Relaxed structures from a DFT study of the gas-phase ligand exchange Si(OCH3)4 + SiH2Cl2 → SiCl(OCH3)3 + SiH2ClOCH3

They can include metastable forms and fragments. Learned potentials proposed many of the starting structures.

A free molecule (3 C, 1 Cl, 9 H, 3 O and 1 Si atoms, singlet), relaxed in ωB97X-D3(BJ):
17
pbc="F F F"
C -1.878 1.893 0.238
H -1.665 2.356 -0.739
H -2.729 1.2 0.129
H -2.149 2.68 0.956
O -0.733 1.215 0.738
Si -0.038 -0.041 -0.005
Cl -1.435 -1.543 -0.212
O 0.477 0.393 -1.474
C 1.081 -0.503 -2.397
H 1.302 0.054 -3.319
H 0.401 -1.337 -2.638
H 2.02 -0.911 -1.99
O 1.196 -0.599 0.878
C 1.056 -1.111 2.197
H 2.047 -1.443 2.54
H 0.682 -0.333 2.882
H 0.365 -1.969 2.215
